Relaxed structures: P-6m2 TaN(10-11) on R-3m Bi2Te3(0001)

6 cells of TaN(10-11) on 4 of Bi2Te3(0001), with [10-1-2] along [10-10]; the film is strained by −0.1% and −0.9% in the plane and +0.4% along its normal. The learned potential PET-MAD placed the film on the substrate, for up to three pairs of terminations. DFT then relaxed up to 6 Å on each side of the interface, with the rest of the substrate held and the rest of the film rigid, and the same atoms of each slab alone.

The strained slab of P-6m2 TaN(10-11) alone (42 N and 42 Ta atoms), relaxed in r2SCAN+rVV10:
84
Lattice="0 7.6092 0 -8.7864 0 0 0 0 25.6" pbc="T T F"
Ta -8.706 3.192 6.938
Ta -5.777 3.192 6.938
Ta -2.848 3.192 6.938
Ta -7.242 6.996 6.938
Ta -4.313 6.996 6.938
Ta -1.384 6.996 6.938
N -7.242 1.5 7.301
N -4.313 1.5 7.301
N -1.384 1.5 7.301
N -8.706 5.304 7.301
N -5.777 5.304 7.301
N -2.848 5.304 7.301
Ta -8.706 1.029 8.831
Ta -5.777 1.029 8.831
Ta -2.848 1.029 8.831
Ta -7.241 4.833 8.831
Ta -4.313 4.833 8.831
Ta -1.384 4.833 8.831
N -8.706 3.201 9.128
N -5.777 3.201 9.128
N -2.848 3.201 9.128
N -7.241 7.005 9.128
N -4.313 7.005 9.128
N -1.384 7.005 9.128
Ta -7.242 2.699 10.745
Ta -4.313 2.699 10.745
Ta -1.384 2.699 10.745
Ta -8.706 6.503 10.745
Ta -5.777 6.503 10.745
Ta -2.848 6.503 10.745
N -8.706 1.069 11.057
N -5.777 1.069 11.057
N -2.848 1.069 11.057
N -7.242 4.874 11.057
N -4.313 4.874 11.057
N -1.384 4.874 11.057
Ta -7.242 0.554 12.653
Ta -4.313 0.554 12.653
Ta -1.384 0.554 12.653
Ta -8.706 4.359 12.653
Ta -5.777 4.359 12.653
Ta -2.848 4.359 12.653
N -7.242 2.734 12.971
N -4.313 2.734 12.971
N -1.384 2.734 12.971
N -8.706 6.538 12.971
N -5.777 6.538 12.971
N -2.848 6.538 12.971
Ta -8.705 2.22 14.558
Ta -5.776 2.22 14.558
Ta -2.847 2.22 14.558
Ta -7.24 6.025 14.558
Ta -4.312 6.025 14.558
Ta -1.383 6.025 14.558
N -7.241 0.607 14.846
N -4.312 0.607 14.846
N -1.384 0.607 14.846
N -8.706 4.411 14.846
N -5.777 4.411 14.846
N -2.848 4.411 14.846
Ta -8.705 0.091 16.471
Ta -5.776 0.091 16.471
Ta -2.847 0.091 16.471
Ta -7.24 3.895 16.471
Ta -4.311 3.895 16.471
Ta -1.383 3.895 16.471
N -8.705 2.266 16.77
N -5.777 2.266 16.77
N -2.848 2.266 16.77
N -7.241 6.071 16.77
N -4.312 6.071 16.77
N -1.383 6.071 16.77
Ta -7.237 1.696 18.356
Ta -4.308 1.696 18.356
Ta -1.379 1.696 18.356
Ta -8.701 5.501 18.356
Ta -5.772 5.501 18.356
Ta -2.843 5.501 18.356
N -8.706 0.203 18.603
N -5.778 0.203 18.603
N -2.849 0.203 18.603
N -7.242 4.007 18.603
N -4.313 4.007 18.603
N -1.385 4.007 18.603
